Relaxed structures from a DFT study of Mn on Ga's site at the threading screw (c-type) dislocation in GaN (P63mc)

They can include metastable forms and reference structures, such as a clean host or a free molecule. Learned potentials proposed many of the starting structures, and made any amorphous part.

The defect in the dipole's cell (Ga335MnN336, charge +2, net moment 4 μB), relaxed in r2SCAN:
672
Lattice="17.5781 -19.2567 2.5678 20.6375 19.2567 -2.5087 0 0 10.3674" pbc="T T T"
N 15.376 13.3 -1.379
N 16.965 10.536 -1.335
N 23.311 10.565 -1.309
N 24.892 13.333 -1.295
N 20.137 10.554 -1.244
N 18.539 13.317 -1.184
N 21.716 13.327 -1.161
N 23.285 16.096 -0.988
Ga 13.754 8.697 -0.91
Ga 26.521 8.732 -0.899
N 20.105 16.088 -0.943
Ga 15.347 11.45 -0.791
Ga 15.354 5.951 -0.657
Ga 24.926 5.989 -0.69
Ga 16.945 8.703 -0.682
Ga 23.329 8.729 -0.674
Ga 24.922 11.478 -0.738
Ga 20.137 8.718 -0.601
Ga 18.535 11.461 -0.616
Ga 21.728 11.472 -0.599
Ga 16.93 14.209 -0.563
Ga 18.549 5.963 -0.512
Ga 21.739 5.977 -0.519
Ga 20.121 14.214 -0.457
Ga 23.314 14.222 -0.51
Ga 23.341 3.241 -0.353
Ga 16.966 3.213 -0.331
Ga 20.157 3.223 -0.284
N 4.246 3.236 -0.239
Ga 18.508 16.958 -0.234
Ga 21.694 16.966 -0.221
Ga 12.209 0.48 0.006
Ga 15.396 0.469 -0.018
Ga 18.586 0.47 -0.002
Ga 21.774 0.481 0.008
Ga 24.945 0.516 -0.016
N 32.795 3.21 -0.002
N 7.492 3.223 0.08
N 9.276 0.372 0.248
Ga 2.623 2.287 0.239
Ga 23.398 -2.266 0.394
Ga 5.817 2.285 0.372
Ga 34.447 2.262 0.384
N 28.268 -3.191 0.518
Ga 13.831 -2.282 0.465
N 9.051 5.945 0.516
N 31.223 5.963 0.463
N 29.559 3.201 0.619
Ga 26.593 -2.278 0.672
Ga 31.24 2.269 0.661
N 10.619 8.7 0.706
N 29.655 8.734 0.722
Ga 24.983 -5.022 0.798
N 8.949 -3.145 0.772
N 10.73 3.208 0.832
Ga 32.867 5.024 0.842
N 7.427 -5.922 0.912
Ga 12.246 -5.03 0.892
Ga 10.643 -2.271 0.916
Ga 9.042 2.389 0.892
Ga 7.389 5.034 0.887
N 28.062 5.969 0.912
N 12.222 5.941 0.979
N 13.794 8.694 1.046
Ga 10.65 -7.771 1.129
Ga 26.566 -7.791 1.093
N 26.485 8.735 1.057
Ga 28.153 -5.025 1.216
N 31.378 -3.174 1.172
Ga 8.984 7.779 1.16
N 15.389 11.441 1.162
N 24.897 11.5 1.217
N 5.811 -3.16 1.318
N 26.496 3.18 1.325
Ga 29.703 5.025 1.296
N 15.376 5.92 1.299
N 24.904 5.958 1.265
N 16.966 8.688 1.273
N 23.314 8.724 1.28
N 18.551 11.467 1.338
Ga 9.062 -4.992 1.354
N 13.802 3.138 1.437
Ga 10.582 5.033 1.404
N 18.557 5.932 1.443
N 21.735 5.947 1.435
N 20.139 8.708 1.353
N 21.723 11.483 1.354
N 16.969 14.228 1.391
N 23.304 14.255 1.445
Ga 7.475 -7.77 1.489
Ga 29.74 -7.801 1.46
N 34.507 -3.167 1.53
Ga 12.165 7.787 1.544
Ga 28.114 7.809 1.531
N 20.132 14.24 1.497
Ga 29.736 -2.262 1.584
N 16.978 3.164 1.626
N 23.34 3.18 1.603
Ga 31.328 -5.048 1.705
N 7.168 -0.371 1.687
N 28.249 0.287 1.67
N 20.161 3.177 1.672
Ga 13.758 10.532 1.656
Ga 26.52 10.569 1.707
N 18.536 16.996 1.719
N 21.705 17.004 1.733
Ga 5.871 -5.033 1.782
N 4.16 -0.39 1.816
Ga 28.109 2.298 1.849
Ga 26.529 5.068 1.8
Ga 15.351 7.783 1.842
Ga 24.929 7.815 1.837
Ga 7.391 -2.263 1.895
N 1.013 -0.407 1.858
N 32.853 -0.377 1.874
N 36.05 -0.409 1.924
N 15.413 0.396 1.939
N 24.999 0.401 1.943
Ga 13.758 5.031 1.871
Ga 16.951 10.527 1.896
Ga 23.331 10.562 1.921
Ga 15.368 13.253 1.854
Ga 24.922 13.319 1.933
N 29.544 -0.316 2.002
N 12.243 0.301 1.962
N 18.596 0.417 1.954
N 21.79 0.421 1.965
Ga 18.547 7.791 1.995
Ga 21.739 7.806 1.995
Ga 20.138 10.548 1.987
Ga 18.538 13.288 2.046
Ga 12.228 2.237 2.054
Ga 16.956 5.042 2.094
Ga 23.34 5.06 2.073
Ga 21.727 13.303 2.068
Ga 4.238 -2.282 2.194
Ga 32.897 -2.298 2.172
N 2.615 2.35 2.195
Ga 20.15 5.051 2.156
Ga 23.312 16.056 2.239
N 15.384 -16.033 2.305
N 18.603 -16.025 2.254
N 17.018 -2.335 2.269
N 20.214 -2.326 2.259
Ga 8.792 0.349 2.329
Ga 15.388 2.29 2.312
Ga 24.936 2.309 2.27
N 34.433 2.342 2.343
N 5.804 2.373 2.322
Ga 20.119 16.043 2.285
N 13.835 -2.357 2.417
N 23.42 -2.326 2.351
Ga 18.571 2.3 2.39
Ga 21.756 2.307 2.388
N 16.997 -13.291 2.5
N 20.21 -13.287 2.514
N 18.615 -5.07 2.48
N 21.814 -5.064 2.537
N 13.785 -13.292 2.646
N 18.607 -10.55 2.604
N 17.01 -7.812 2.623
N 20.213 -7.808 2.616
N 15.418 -5.078 2.573
N 26.648 -2.365 2.633
Ga 2.59 0.461 2.596
Ga 5.706 0.471 2.602
N 31.221 2.419 2.64
N 23.425 -13.295 2.701
N 15.4 -10.552 2.677
N 21.815 -10.549 2.687
Ga 13.853 -0.46 2.739
Ga 17.012 -0.453 2.691
Ga 20.19 -0.446 2.697
Ga 23.376 -0.436 2.731
Ga 34.471 0.442 2.692
Ga 31.362 0.542 2.696
Ga 37.644 0.453 2.669
Ga 17.005 -16.974 2.804
N 13.81 -7.813 2.784
N 23.413 -7.804 2.761
N 12.228 -5.084 2.845
N 25.01 -5.058 2.753
Ga 26.555 -0.46 2.775
N 7.425 5.048 2.841
N 32.844 5.078 2.797
N 25.016 -10.555 2.925
N 12.197 -10.538 2.899
N 10.68 -2.394 2.881
N 8.966 2.247 2.863
N 26.601 -7.804 3.049
Ga 18.619 -3.202 2.972
Ga 21.802 -3.193 3.017
Ga 4.194 3.212 2.987
Ga 15.413 -14.228 3.122
Ga 18.602 -14.222 3.061
N 10.608 -7.768 3.086
Ga 15.448 -3.21 3.054
Ga 10.755 -0.518 3.074
N 9.031 7.763 3.118
Ga 21.788 -14.221 3.155
Ga 17.013 -11.471 3.233
Ga 20.199 -11.467 3.241
Ga 17.028 -5.961 3.196
Ga 20.208 -5.954 3.181
N 28.2 -5.071 3.173
Ga 24.991 -3.183 3.211
Ga 32.874 3.203 3.221
Ga 15.429 -8.72 3.333
Ga 18.612 -8.713 3.253
Ga 21.795 -8.71 3.326
Ga 23.387 -5.949 3.319
N 9.01 -4.985 3.315
Ga 12.306 -3.238 3.343
Ga 7.37 3.175 3.293
N 29.631 5.032 3.256
Ga 13.826 -11.469 3.379
Ga 23.382 -11.469 3.409
N 7.432 -7.75 3.446
N 29.785 -7.804 3.417
Ga 13.853 -5.973 3.37
N 10.627 4.971 3.365
Ga 24.972 -8.716 3.547
N 29.918 -2.497 3.516
N 12.204 7.753 3.502
N 28.067 7.798 3.488
Ga 12.238 -8.704 3.559
Ga 26.552 -5.962 3.624
N 13.788 10.53 3.612
Ga 10.648 -11.465 3.669
Ga 10.654 -5.935 3.715
N 31.411 -5.088 3.655
N 5.842 -4.977 3.74
Ga 8.977 5.927 3.74
Ga 31.289 5.95 3.686
N 26.485 10.568 3.662
Ga 28.181 -3.252 3.751
N 27.968 2.231 3.776
N 13.799 4.988 3.828
N 26.465 5.04 3.754
N 15.378 7.765 3.797
N 24.896 7.804 3.791
N 16.962 10.539 3.85
N 15.368 13.309 3.807
Ga 9.062 -8.693 3.89
Ga 28.149 -8.719 3.882
N 7.427 -2.167 3.854
Ga 29.641 3.215 3.861
N 18.553 7.781 3.948
N 21.726 7.796 3.948
Ga 10.572 8.698 3.933
Ga 29.701 8.723 3.95
N 20.135 10.556 3.94
N 23.31 10.566 3.875
N 24.891 13.333 3.889
Ga 9.072 -3.168 3.976
N 12.245 2.185 4.001
Ga 10.581 3.154 4.027
N 16.97 5.012 4.049
N 23.309 5.038 4.026
N 18.536 13.319 4
N 21.714 13.328 4.023
Ga 29.748 -5.98 4.054
Ga 7.474 -5.93 4.14
N 32.97 -2.269 4.121
N 4.249 -2.232 4.149
Ga 29.733 -0.716 4.133
N 20.143 5.027 4.109
Ga 28.106 5.978 4.143
N 24.874 2.275 4.218
Ga 12.161 5.938 4.207
N 20.103 16.088 4.241
N 23.284 16.096 4.196
N 15.388 2.248 4.266
N 18.564 2.264 4.344
N 21.732 2.274 4.342
Ga 13.752 8.7 4.273
Ga 26.519 8.732 4.285
Ga 31.384 -3.314 4.432
Ga 15.343 11.455 4.393
Ga 24.921 11.478 4.446
Ga 5.885 -3.18 4.543
N 2.639 0.5 4.549
N 5.85 0.53 4.537
Ga 26.498 3.255 4.54
Ga 15.352 5.953 4.526
Ga 24.921 5.99 4.495
Ga 16.943 8.706 4.502
Ga 23.328 8.73 4.51
N 16.98 -0.489 4.646
N 34.48 0.481 4.646
N 37.662 0.491 4.624
Ga 20.135 8.72 4.583
Ga 18.533 11.463 4.568
Ga 21.727 11.472 4.585
Ga 16.926 14.212 4.622
N 13.772 -0.503 4.696
N 20.164 -0.482 4.651
N 23.322 -0.477 4.684
N 26.395 -0.482 4.723
N 31.293 0.402 4.652
Ga 13.758 3.207 4.66
Ga 18.545 5.966 4.671
Ga 21.734 5.98 4.664
Ga 20.119 14.215 4.727
Ga 23.314 14.222 4.674
N 16.998 -16.917 4.76
Ga 34.517 -3.23 4.756
Ga 23.325 3.246 4.83
N 18.602 -3.226 4.927
Ga 7.489 -0.42 4.926
Ga 28.006 0.499 4.9
N 4.248 3.237 4.944
Ga 16.961 3.215 4.852
Ga 20.148 3.226 4.9
N 18.602 -14.176 5.015
N 15.393 -3.229 5.011
N 21.807 -3.223 4.973
Ga 4.245 -0.453 5.05
Ga 18.504 16.959 4.95
Ga 21.692 16.966 4.963
N 15.4 -14.181 5.077
N 21.801 -14.171 5.109
N 20.214 -5.964 5.136
Ga 1.046 -0.461 5.087
Ga 32.886 -0.507 5.09
N 10.456 -0.38 5.059
N 17.005 -11.443 5.187
N 20.209 -11.44 5.194
N 18.61 -8.704 5.206
N 17.006 -5.966 5.15
N 25.015 -3.22 5.168
Ga 36.076 -0.474 5.152
Ga 12.207 0.48 5.189
Ga 15.39 0.47 5.166
Ga 18.573 0.471 5.182
Ga 21.741 0.484 5.195
Ga 24.877 0.52 5.182
N 32.808 3.212 5.18
N 13.802 -11.442 5.334
N 15.404 -8.704 5.287
N 21.816 -8.707 5.28
N 13.796 -5.961 5.327
N 23.42 -5.965 5.276
N 12.169 -3.206 5.306
N 7.494 3.224 5.264
N 23.412 -11.455 5.364
N 9.276 0.372 5.432
Ga 2.626 2.288 5.423
Ga 15.411 -16.059 5.53
Ga 18.595 -16.05 5.482
N 12.198 -8.7 5.515
N 25.015 -8.72 5.504
Ga 17.011 -2.283 5.498
Ga 20.196 -2.279 5.487
N 10.605 -11.461 5.625
N 26.616 -5.96 5.583
Ga 13.829 -2.283 5.649
Ga 23.377 -2.264 5.573
Ga 5.819 2.286 5.556
Ga 34.458 2.261 5.566
N 31.231 5.969 5.644
Ga 17.009 -13.302 5.729
Ga 20.191 -13.296 5.743
N 10.589 -5.933 5.674
Ga 18.612 -5.035 5.71
N 28.232 -3.167 5.708
N 9.051 5.946 5.699
Ga 18.606 -10.545 5.834
N 9.018 -8.696 5.846
N 28.196 -8.729 5.839
Ga 20.204 -7.789 5.846
Ga 15.428 -5.038 5.803
Ga 21.796 -5.031 5.766
Ga 26.544 -2.238 5.828
Ga 31.26 2.25 5.825
N 29.587 3.217 5.805
Ga 13.831 -13.299 5.873
Ga 23.374 -13.305 5.927
Ga 15.423 -10.546 5.906
Ga 21.792 -10.545 5.917
Ga 17.019 -7.791 5.854
N 10.619 8.702 5.889
N 29.656 8.734 5.906
Ga 13.833 -7.792 6.014
Ga 23.388 -7.789 5.991
N 29.784 -5.953 6.01
Ga 24.974 -5.023 5.983
N 8.949 -3.145 5.956
N 10.731 3.209 6.015
Ga 32.872 5.024 6.025
Ga 12.238 -10.543 6.126
N 7.427 -5.922 6.096
Ga 12.245 -5.031 6.076
Ga 10.642 -2.272 6.101
Ga 9.042 2.39 6.077
Ga 7.39 5.035 6.071
N 28.067 5.97 6.097
Ga 24.976 -10.556 6.153
N 12.222 5.943 6.163
N 13.792 8.698 6.229
N 26.485 8.736 6.24
Ga 10.649 -7.772 6.313
Ga 26.564 -7.789 6.277
Ga 8.984 7.78 6.344
N 15.384 11.451 6.346
Ga 28.142 -5.01 6.391
N 31.346 -3.152 6.371
N 24.905 5.96 6.45
N 24.897 11.5 6.401
Ga 9.061 -4.992 6.538
N 5.811 -3.16 6.502
N 26.494 3.185 6.491
Ga 29.717 5.037 6.477
N 15.376 5.921 6.483
N 16.964 8.692 6.456
N 20.138 8.71 6.537
N 23.313 8.725 6.463
N 18.548 11.471 6.522
N 21.721 11.485 6.538
Ga 29.736 -7.794 6.643
N 13.802 3.138 6.62
Ga 10.583 5.034 6.587
N 18.556 5.934 6.626
N 21.734 5.949 6.619
N 16.963 14.235 6.575
N 23.302 14.256 6.629
Ga 7.475 -7.77 6.672
N 34.5 -3.163 6.714
Ga 12.165 7.789 6.728
Ga 28.115 7.81 6.714
N 20.128 14.242 6.681
Ga 29.701 -2.203 6.759
N 16.977 3.165 6.809
N 23.34 3.184 6.788
Ga 13.755 10.536 6.84
Ga 31.315 -5.037 6.887
N 7.169 -0.37 6.871
N 28.224 0.392 6.868
N 20.161 3.178 6.856
Ga 26.52 10.569 6.89
N 18.527 16.999 6.904
N 21.701 17.004 6.917
Ga 5.87 -5.033 6.965
N 1.013 -0.407 7.042
N 4.161 -0.39 7
Ga 28.141 2.338 6.966
Ga 26.531 5.066 6.977
Ga 15.35 7.784 7.026
Ga 24.93 7.816 7.021
Ga 15.358 13.265 7.035
Ga 7.391 -2.262 7.079
N 32.856 -0.37 7.063
N 36.051 -0.408 7.111
N 12.242 0.302 7.146
N 15.412 0.396 7.123
N 18.595 0.418 7.139
Ga 13.758 5.032 7.054
Ga 16.948 10.531 7.08
Ga 23.33 10.563 7.105
Ga 24.921 13.319 7.117
N 21.787 0.425 7.153
N 24.994 0.42 7.15
Ga 12.229 2.237 7.238
Ga 18.546 7.793 7.179
Ga 21.738 7.808 7.178
Ga 20.136 10.55 7.17
Ga 18.533 13.292 7.229
N 29.48 -0.265 7.272
Ga 16.956 5.043 7.278
Ga 20.15 5.052 7.34
Ga 23.34 5.064 7.257
Ga 21.725 13.305 7.252
N 18.607 -16.024 7.438
Ga 4.237 -2.282 7.378
N 20.212 -2.325 7.443
Ga 32.888 -2.29 7.353
N 2.616 2.35 7.379
Ga 23.309 16.057 7.423
N 15.392 -16.03 7.487
N 17.017 -2.335 7.453
N 23.414 -2.318 7.532
Ga 8.792 0.35 7.515
Ga 15.389 2.29 7.496
Ga 24.947 2.325 7.452
N 34.441 2.342 7.526
N 5.804 2.374 7.506
Ga 20.113 16.046 7.468
N 13.835 -2.357 7.601
Ga 18.571 2.3 7.575
Ga 21.758 2.31 7.572
N 16.999 -13.29 7.684
N 20.211 -13.286 7.698
N 18.614 -5.07 7.664
N 21.814 -5.061 7.721
N 13.788 -13.291 7.83
N 18.608 -10.549 7.788
N 17.01 -7.812 7.807
N 20.214 -7.806 7.8
N 15.418 -5.078 7.757
N 26.637 -2.296 7.814
Ga 2.59 0.461 7.78
Ga 5.705 0.471 7.786
N 31.239 2.418 7.814
N 23.426 -13.294 7.884
N 15.402 -10.551 7.86
N 21.816 -10.547 7.872
N 23.415 -7.798 7.946
N 25.013 -5.04 7.939
Ga 13.853 -0.46 7.923
Ga 17.012 -0.453 7.876
Ga 20.191 -0.445 7.882
Ga 23.384 -0.429 7.91
Ga 26.625 -0.377 7.923
Ga 34.469 0.444 7.878
Ga 31.351 0.543 7.875
Ga 37.644 0.454 7.854
Ga 17.011 -16.974 7.987
N 13.811 -7.812 7.968
N 12.228 -5.084 8.029
N 8.967 2.248 8.047
N 7.426 5.048 8.025
N 32.848 5.08 7.981
N 25.016 -10.553 8.109
N 12.199 -10.535 8.082
N 10.68 -2.394 8.064
Ga 18.604 -14.221 8.245
N 26.601 -7.798 8.233
Ga 15.447 -3.21 8.238
Ga 18.619 -3.201 8.156
Ga 21.803 -3.189 8.2
Ga 4.195 3.212 8.17
Ga 15.416 -14.227 8.305
Ga 21.789 -14.22 8.339
N 10.608 -7.768 8.27
N 28.195 -5.057 8.35
Ga 10.754 -0.518 8.258
N 9.031 7.763 8.302
Ga 17.015 -11.471 8.417
Ga 20.2 -11.465 8.425
Ga 18.613 -8.712 8.437
Ga 17.028 -5.961 8.379
Ga 20.209 -5.952 8.365
Ga 24.998 -3.157 8.383
Ga 32.882 3.204 8.402
N 29.642 5.04 8.437
Ga 15.43 -8.719 8.517
Ga 21.797 -8.707 8.509
Ga 23.39 -5.941 8.501
N 9.009 -4.985 8.498
Ga 12.305 -3.238 8.527
Ga 7.37 3.175 8.477
N 10.628 4.971 8.549
Ga 13.827 -11.468 8.562
Ga 23.382 -11.468 8.593
N 29.782 -7.796 8.6
N 7.432 -7.75 8.63
Ga 13.854 -5.972 8.554
Ga 12.239 -8.703 8.742
Ga 24.973 -8.713 8.731
N 29.879 -2.427 8.729
N 12.205 7.752 8.686
N 28.069 7.799 8.671
Ga 26.552 -5.955 8.806
N 31.396 -5.066 8.836
N 13.792 10.526 8.795
N 26.486 10.568 8.846
Ga 10.651 -11.461 8.852
Ga 10.654 -5.934 8.898
N 5.841 -4.976 8.924
Ga 28.162 -3.24 8.92
N 28.002 2.254 8.906
N 26.473 5.039 8.935
Ga 8.978 5.927 8.924
Ga 31.295 5.955 8.872
N 7.426 -2.168 9.038
Ga 29.669 3.219 9.021
N 13.8 4.987 9.012
N 15.38 7.763 8.981
N 24.899 7.802 8.975
Ga 9.062 -8.692 9.073
Ga 28.148 -8.715 9.065
N 18.556 7.779 9.132
N 21.728 7.794 9.132
Ga 10.573 8.696 9.117
Ga 29.703 8.724 9.133
Ga 29.743 -5.972 9.238
Ga 9.071 -3.168 9.16
N 12.246 2.184 9.185
Ga 10.582 3.154 9.211
N 16.973 5.01 9.233
N 23.315 5.034 9.21
Ga 7.473 -5.93 9.323
N 32.956 -2.255 9.3
N 4.247 -2.232 9.333
Ga 29.633 -0.638 9.295
N 20.148 5.024 9.293
Ga 28.113 5.979 9.324
N 15.391 2.247 9.45
N 24.904 2.279 9.407
Ga 12.162 5.937 9.39
N 18.571 2.263 9.529
N 21.747 2.271 9.526
Ga 31.364 -3.289 9.606
Ga 5.884 -3.179 9.727
N 2.634 0.5 9.733
N 5.848 0.529 9.721
Ga 26.529 3.263 9.726
N 16.989 -0.488 9.831
N 20.188 -0.48 9.837
N 31.204 0.41 9.845
N 34.443 0.481 9.832
N 37.649 0.49 9.809
Ga 13.76 3.206 9.844
N 17.001 -16.917 9.944
Ga 34.504 -3.222 9.94
N 13.776 -0.503 9.88
N 23.382 -0.477 9.867
N 26.586 -0.453 9.929
N 18.609 -3.223 10.111
Ga 7.488 -0.42 10.11
N 18.603 -14.176 10.199
N 15.397 -3.228 10.194
N 21.822 -3.217 10.158
Ga 4.242 -0.453 10.233
N 10.457 -0.381 10.243
Mn 27.946 0.744 10.193
N 15.403 -14.181 10.261
N 21.802 -14.17 10.292
N 17.009 -5.964 10.334
N 20.218 -5.961 10.319
N 25.044 -3.205 10.348
Ga 1.038 -0.461 10.27
Ga 32.836 -0.502 10.275
Ga 36.056 -0.472 10.334
N 17.006 -11.442 10.37
N 20.21 -11.439 10.378
N 18.612 -8.702 10.39
N 23.413 -11.454 10.548
N 13.804 -11.441 10.517
N 15.405 -8.703 10.471
N 21.818 -8.705 10.464
N 13.798 -5.96 10.51
N 23.427 -5.959 10.458
N 12.17 -3.206 10.489
Ga 15.415 -16.058 10.714
Ga 18.596 -16.05 10.666
N 12.199 -8.698 10.699
N 25.017 -8.72 10.687
Ga 17.015 -2.283 10.682
Ga 20.205 -2.278 10.671
N 10.608 -11.458 10.809
N 26.623 -5.96 10.766
Ga 17.01 -13.301 10.913
Ga 20.192 -13.295 10.926
N 10.59 -5.932 10.857
Ga 18.615 -5.034 10.893
Ga 21.802 -5.028 10.95
Ga 18.607 -10.544 11.018
N 9.019 -8.695 11.03
N 28.198 -8.731 11.022
Ga 17.02 -7.79 11.038
Ga 20.206 -7.787 11.03
Ga 15.429 -5.038 10.987
Ga 13.833 -13.298 11.056
Ga 23.375 -13.305 11.111
Ga 15.424 -10.545 11.09
Ga 21.793 -10.544 11.1
Ga 13.834 -7.791 11.198
Ga 23.391 -7.787 11.174
N 29.794 -5.962 11.194
Ga 24.977 -10.556 11.337
Ga 12.24 -10.541 11.31
